Relaxed structures: I41/a NbO2(100) on F-43m BN(110)

1 cell of NbO2(100) on 9 of BN(110), with [001] along [1-11]; the film is strained by +4.5% and −3.1% in the plane and −0.7% along its normal. The learned potential PET-MAD placed the film on the substrate, for up to three pairs of terminations. DFT then relaxed up to 6 Å on each side of the interface, with the rest of the substrate held and the rest of the film rigid, and the same atoms of each slab alone.

The strained slab of I41/a NbO2(100) alone (64 Nb and 128 O atoms), relaxed in r2SCAN+rVV10:
192
Lattice="-5.1061 3.6106 0 -7.6592 -10.8317 0 0 0 40.32" pbc="T T F"
O -8.646 -9.317 6.924
O -4.796 -3.894 6.921
O -7.391 -2.128 6.945
O -11.234 -7.541 6.96
Nb -10.07 -8.46 8.036
O -8.667 -6.944 7.997
O -11.173 -5.022 8.034
O -7.052 -4.718 7.972
O -9.737 -2.967 8.011
Nb -6.135 -2.888 8.025
O -4.747 -1.437 7.992
O -0.766 -1.066 7.965
O -7.406 0.311 7.965
O -3.299 0.58 7.989
Nb -7.455 -10.081 8.086
Nb -3.709 -4.791 8.084
Nb -9.07 -4.953 8.255
Nb -5.408 0.582 8.252
Nb -6.713 -6.649 8.482
Nb -2.73 -1.353 8.482
O -8.589 -9.49 9.562
O -11.045 -7.554 9.579
O -4.748 -4.093 9.572
O -7.186 -2.112 9.572
O -9.148 -4.864 10.09
O -5.311 0.514 10.089
O -6.626 -6.701 10.305
O -2.785 -1.307 10.316
Nb -10.974 -7.416 11.542
Nb -7.142 -2.001 11.547
O -6.721 -9.196 11.625
O -6.831 -4.191 11.634
O -9.281 -2.445 11.631
O -5.122 -2.21 11.63
O -2.997 1.234 11.62
O -5.472 2.968 11.63
O -8.954 -7.614 11.655
Nb -8.171 -5.78 11.68
Nb -10.344 -4.25 11.662
O -2.884 -3.777 11.662
Nb -4.341 -0.381 11.669
Nb -6.505 1.166 11.68
Nb -8.708 -9.632 11.826
Nb -4.868 -4.222 11.82
O -6.618 -6.736 12.975
O -2.816 -1.307 12.98
O -9.249 -4.913 13.174
O -5.309 0.455 13.18
O -11.159 -7.606 13.548
O -7.221 -2.233 13.554
O -8.545 -9.452 13.748
O -4.745 -4.016 13.75
Nb -6.765 -6.617 14.86
Nb -2.684 -1.394 14.861
O -8.68 -7.105 15.044
O -6.134 -8.652 15.06
Nb -10.099 -8.496 15.087
Nb -12.137 -6.717 15.086
O -7.018 -4.65 15.061
O -2.473 -3.372 15.057
O -9.718 -2.956 15.054
Nb -6.065 -2.878 15.086
Nb -8.43 -1.563 15.087
O -4.799 -1.462 15.073
O -0.752 -0.948 15.065
O -3.324 0.655 15.065
Nb -9.043 -5.06 15.196
Nb -5.538 0.627 15.193
O -8.561 -9.422 16.443
O -4.727 -4.036 16.446
O -11.15 -7.609 16.6
O -7.236 -2.245 16.595
O -6.597 -6.752 16.924
O -2.837 -1.294 16.931
O -9.184 -4.952 17.08
O -5.37 0.502 17.08
Nb -8.719 -9.312 18.325
Nb -4.557 -4.177 18.329
Nb -5.61 -7.641 18.434
Nb -7.645 -5.862 18.439
Nb -1.64 -1.968 18.439
Nb -4.008 -0.654 18.434
O -9.05 -7.271 18.478
O -11.614 -5.704 18.461
O -6.761 -4.183 18.469
O -9.318 -2.599 18.459
O -5.273 -2.068 18.457
O -7.636 -0.148 18.473
O -3.087 1.129 18.466
O -5.465 3.038 18.473
Nb -10.979 -7.733 18.663
Nb -7.396 -2.128 18.659
O -9.199 -4.917 19.776
O -5.341 0.485 19.771
O -6.585 -6.767 19.975
O -2.866 -1.302 19.97
O -8.497 -9.454 20.35
O -4.776 -3.996 20.344
O -11.128 -7.627 20.546
O -7.269 -2.231 20.544
Nb -9.067 -5.005 21.657
Nb -5.488 0.604 21.655
O -7.403 0.117 21.84
O -3.335 0.655 21.849
Nb -7.342 -10.099 21.882
Nb -9.707 -8.784 21.883
O -8.856 -6.983 21.853
O -11.182 -5.073 21.869
Nb -3.716 -4.886 21.883
O -7.135 -4.558 21.861
Nb -5.754 -3.107 21.881
O -9.706 -2.955 21.861
O -4.857 -1.431 21.856
O -5.742 2.571 21.857
Nb -6.814 -6.594 21.989
Nb -2.66 -1.449 21.992
O -11.109 -7.646 23.241
O -7.284 -2.201 23.239
O -8.512 -9.466 23.391
O -4.768 -3.998 23.395
O -9.22 -4.904 23.726
O -5.32 0.469 23.72
O -6.646 -6.719 23.876
O -2.801 -1.341 23.876
Nb -10.94 -7.787 25.124
Nb -7.443 -2.091 25.121
Nb -8.022 -5.579 25.235
Nb -10.391 -4.265 25.23
Nb -4.334 -0.419 25.23
Nb -6.368 1.36 25.234
O -8.912 -7.369 25.269
O -4.364 -6.093 25.261
O -11.655 -5.679 25.253
O -6.741 -4.183 25.269
O -2.667 -3.661 25.274
O -5.231 -2.094 25.257
O -2.936 1.012 25.254
O -5.484 3.038 25.265
Nb -8.673 -9.349 25.455
Nb -4.597 -4.123 25.458
O -6.618 -6.736 26.566
O -2.816 -1.307 26.571
O -9.249 -4.913 26.765
O -5.309 0.455 26.771
O -11.159 -7.606 27.139
O -7.221 -2.233 27.145
O -8.545 -9.452 27.339
O -4.745 -4.016 27.341
Nb -12.133 -6.618 28.518
Nb -6.686 -6.576 28.471
Nb -5.976 -2.841 28.524
Nb -2.652 -1.303 28.473
O -6.093 -8.564 28.672
O -8.589 -7.103 28.672
Nb -9.009 -5.051 28.739
O -7.021 -4.603 28.704
O -2.513 -3.274 28.668
O -9.663 -2.935 28.713
O -4.715 -1.408 28.688
O -0.683 -0.963 28.712
Nb -5.544 0.622 28.741
O -3.325 0.705 28.73
Nb -10.052 -8.427 28.751
Nb -8.377 -1.483 28.752
O -8.504 -9.444 29.901
O -4.755 -3.98 29.894
O -11.284 -7.388 30.108
O -6.996 -2.311 30.11
O -6.614 -6.738 30.741
O -9.202 -4.998 30.736
O -5.413 0.444 30.729
O -2.768 -1.335 30.753
Nb -8.714 -9.371 31.699
Nb -4.635 -4.128 31.697
Nb -10.967 -7.777 31.898
Nb -7.481 -2.106 31.898
O -6.625 -9.307 32.194
Nb -5.66 -7.627 32.161
O -6.722 -4.196 32.151
O -5.237 -2.16 32.171
Nb -1.694 -1.988 32.215
O -0.39 -0.541 32.184
Nb -4.357 -0.431 32.221
O -9.008 -7.472 32.327
O -4.319 -6.033 32.33
Nb -8.016 -5.643 32.264
O -2.956 1.093 32.283
O -2.745 -3.785 32.353
O -9.302 -4.878 33.32
O -5.478 0.522 33.32
O -6.739 -6.699 33.353
O -2.933 -1.268 33.37

The strained slab of I41/a NbO2(100) alone (64 Nb and 128 O atoms), relaxed in r2SCAN+rVV10:
192
Lattice="-5.1061 3.6106 0 -7.6592 -10.8317 0 0 0 40.32" pbc="T T F"
O -7.878 -9.144 6.877
O -10.419 -7.389 6.945
O -4.064 -3.726 6.886
O -6.603 -1.962 6.952
Nb -11.86 -6.457 7.947
O -7.803 -6.7 8.046
O -10.48 -4.953 8.015
O -6.36 -4.642 8.05
O -8.897 -2.694 8.022
O -4.021 -1.375 8.005
Nb -7.935 -0.886 7.96
O -6.539 0.553 8
O -2.438 0.839 7.991
O -5.105 2.584 8
Nb -9.202 -8.145 8.114
Nb -5.467 -2.842 8.117
Nb -8.493 -4.66 8.301
Nb -4.468 0.618 8.293
Nb -5.763 -6.604 8.525
Nb -2.069 -1.095 8.506
O -7.821 -9.37 9.513
O -3.982 -3.915 9.517
O -10.184 -7.44 9.633
O -6.376 -2.024 9.633
O -8.373 -4.796 10.136
O -4.574 0.647 10.137
O -5.822 -6.545 10.347
O -1.96 -1.147 10.329
Nb -7.912 -9.497 11.505
Nb -4.074 -4.086 11.506
O -8.142 -7.479 11.644
O -11.008 -5.458 11.605
O -6.044 -4.049 11.628
O -8.484 -2.322 11.606
O -4.322 -2.059 11.642
O -7.184 -0.032 11.62
O -2.216 1.366 11.617
O -4.644 3.094 11.617
Nb -7.382 -5.643 11.732
Nb -9.539 -4.115 11.715
Nb -3.548 -0.231 11.711
Nb -5.703 1.303 11.733
Nb -10.176 -7.304 11.76
Nb -6.349 -1.884 11.755
O -5.84 -6.576 13.054
O -1.981 -1.154 13.057
O -8.413 -4.739 13.211
O -4.506 0.614 13.206
O -7.702 -9.317 13.535
O -3.936 -3.849 13.542
O -10.262 -7.479 13.691
O -6.474 -2.06 13.691
Nb -5.996 -6.463 14.936
Nb -1.791 -1.267 14.94
Nb -8.891 -8.626 15.049
Nb -11.642 -6.341 15.045
Nb -4.929 -2.958 15.045
Nb -8.007 -1.143 15.05
O -8.031 -6.832 15.089
O -10.363 -4.936 15.072
O -6.303 -4.421 15.077
O -8.896 -2.816 15.084
O -4.018 -1.295 15.068
O -6.616 0.292 15.084
O -2.519 0.813 15.08
O -4.866 2.696 15.069
Nb -8.238 -4.858 15.274
Nb -4.669 0.727 15.27
O -10.3 -7.476 16.387
O -6.448 -2.082 16.382
O -7.685 -9.323 16.586
O -3.938 -3.82 16.581
O -5.788 -6.625 16.961
O -2.035 -1.121 16.955
O -8.388 -4.754 17.157
O -4.53 0.641 17.155
Nb -10.173 -7.571 18.268
Nb -6.609 -1.983 18.266
O -8.238 -7.11 18.464
Nb -6.823 -5.708 18.494
O -10.814 -5.554 18.48
O -5.939 -4.03 18.46
Nb -9.901 -3.889 18.493
O -8.548 -2.399 18.468
O -4.48 -1.899 18.467
Nb -3.199 -0.495 18.492
O -6.788 -0.015 18.451
O -2.291 1.29 18.472
Nb -5.949 1.787 18.494
O -4.659 3.18 18.472
Nb -7.924 -9.165 18.6
Nb -3.73 -3.965 18.603
O -4.563 0.645 19.85
O -8.364 -4.765 19.852
O -5.782 -6.607 20.002
O -2.03 -1.128 20.006
O -10.319 -7.46 20.337
O -6.426 -2.096 20.331
O -7.75 -9.281 20.487
O -3.879 -3.868 20.487
Nb -8.174 -4.878 21.735
Nb -4.719 0.758 21.732
Nb -9.284 -8.364 21.846
Nb -11.312 -6.569 21.841
Nb -5.259 -2.73 21.84
Nb -7.615 -1.405 21.845
O -7.892 -6.929 21.88
O -10.4 -4.906 21.864
O -6.142 -4.525 21.865
O -8.902 -2.798 21.876
O -3.98 -1.326 21.868
O -6.754 0.389 21.885
O -2.513 0.794 21.88
O -5.027 2.8 21.872
Nb -5.946 -6.495 22.066
Nb -1.856 -1.248 22.069
O -7.724 -9.303 23.177
O -3.917 -3.865 23.182
O -10.32 -7.43 23.376
O -6.408 -2.102 23.382
O -8.418 -4.732 23.75
O -4.512 0.597 23.756
O -5.806 -6.58 23.95
O -2.005 -1.143 23.952
Nb -7.885 -9.204 25.062
Nb -3.79 -3.96 25.063
O -8.064 -7.236 25.246
O -10.863 -5.51 25.263
Nb -7.225 -5.434 25.289
Nb -9.582 -4.106 25.288
O -5.936 -4.041 25.267
O -8.673 -2.32 25.267
O -4.431 -1.944 25.275
Nb -3.518 -0.278 25.288
O -6.961 0.111 25.259
O -2.165 1.211 25.263
Nb -5.546 1.513 25.289
O -4.662 3.191 25.256
Nb -10.113 -7.575 25.398
Nb -6.647 -1.944 25.395
O -5.84 -6.576 26.645
O -1.981 -1.154 26.648
O -8.413 -4.739 26.802
O -4.506 0.614 26.797
O -7.702 -9.317 27.126
O -3.936 -3.849 27.133
O -10.262 -7.479 27.283
O -6.474 -2.06 27.283
Nb -5.931 -6.484 28.55
Nb -11.533 -6.311 28.467
Nb -4.947 -2.848 28.463
Nb -1.862 -1.221 28.552
Nb -8.836 -8.573 28.709
O -8.018 -6.783 28.746
O -10.27 -4.886 28.689
O -6.203 -4.441 28.689
O -4.013 -1.189 28.701
Nb -7.973 -1.063 28.713
O -6.566 0.317 28.73
O -4.941 2.795 28.672
Nb -8.157 -4.813 28.812
O -8.895 -2.77 28.757
Nb -4.657 0.832 28.805
O -2.489 0.825 28.765
O -10.328 -7.454 29.851
O -6.424 -2.084 29.858
O -7.434 -9.376 30.068
O -4.085 -3.609 30.062
O -5.82 -6.63 30.742
O -1.958 -1.216 30.738
O -8.368 -4.772 30.796
O -4.551 0.656 30.791
Nb -10.19 -7.58 31.657
Nb -6.615 -1.984 31.662
Nb -3.766 -4.004 31.846
Nb -7.929 -9.18 31.85
O -5.955 -3.983 32.135
O -4.609 3.18 32.138
O -10.774 -5.61 32.158
Nb -9.918 -3.871 32.156
O -4.535 -1.915 32.162
Nb -5.951 1.772 32.195
O -8.294 -7.241 32.295
Nb -7.194 -5.476 32.33
O -8.507 -2.352 32.274
Nb -3.538 -0.255 32.306
O -6.91 -0.08 32.282
O -2.227 1.35 32.291
O -5.915 -6.544 33.364
O -8.458 -4.722 33.386
O -2.11 -1.112 33.368
O -4.66 0.692 33.385
